Relaxed structures: Im-3m Fe(100) on I4/mmm Ba2SnO4(001)

2 cells of Fe(100) on 1 of Ba2SnO4(001), with [011] along [010]; the film is strained by +2.6% and +2.6% in the plane and −2.9% along its normal. The learned potential PET-MAD placed the film on the substrate, for up to three pairs of terminations. DFT then relaxed up to 6 Å on each side of the interface, with the rest of the substrate held and the rest of the film rigid, and the same atoms of each slab alone.

The interface (Ba6Fe18O12Sn3), relaxed in r2SCAN+rVV10:
39
Lattice="4.1438 0 0 0 4.1438 0 0 0 44.8" pbc="T T F"
O 4.139 0.004 7.082
Ba 2.072 2.072 7.18
O 2.069 0.001 9.124
Sn 4.14 0.001 9.121
O 4.142 2.074 9.124
Ba 2.067 2.071 11.066
O 4.143 0.005 11.19
O 2.072 2.072 13.687
Ba 0 0 13.811
O 2.072 0 15.758
O 0 2.072 15.758
Sn 2.072 2.072 15.758
Ba 0 0 17.704
O 2.072 2.072 17.828
O 4.139 4.143 20.316
Ba 2.067 2.071 20.438
O 4.138 2.071 22.37
O 2.067 4.143 22.37
Sn 4.139 4.143 22.38
Ba 2.067 2.069 24.285
O 4.138 0.002 24.466
Fe 4.137 0.004 26.52
Fe 2.058 2.09 27.018
Fe 2.061 0.014 28.1
Fe 4.132 2.084 28.1
Fe 4.132 0.013 29.482
Fe 2.06 2.085 29.513
Fe 2.06 0.013 30.866
Fe 4.132 2.085 30.866
Fe 4.132 0.013 32.246
Fe 2.06 2.085 32.246
Fe 2.06 0.013 33.632
Fe 4.132 2.085 33.632
Fe 4.132 0.013 35.018
Fe 2.06 2.085 35.018
Fe 2.06 0.013 36.404
Fe 4.132 2.085 36.404
Fe 4.132 0.013 37.791
Fe 2.06 2.085 37.791

The strained slab of Im-3m Fe(100) alone (Fe18), relaxed in r2SCAN+rVV10:
18
Lattice="4.1438 0 0 0 4.1438 0 0 0 25.6" pbc="T T F"
Fe 4.13 0.013 7.343
Fe 2.059 2.085 7.343
Fe 2.059 0.013 8.633
Fe 4.131 2.085 8.633
Fe 4.131 0.013 10.035
Fe 2.059 2.085 10.035
Fe 2.059 0.013 11.419
Fe 4.131 2.085 11.419
Fe 4.131 0.013 12.8
Fe 2.059 2.085 12.8
Fe 2.059 0.013 14.186
Fe 4.131 2.085 14.186
Fe 4.131 0.013 15.572
Fe 2.059 2.085 15.572
Fe 2.059 0.013 16.958
Fe 4.131 2.085 16.958
Fe 4.131 0.013 18.345
Fe 2.059 2.085 18.345
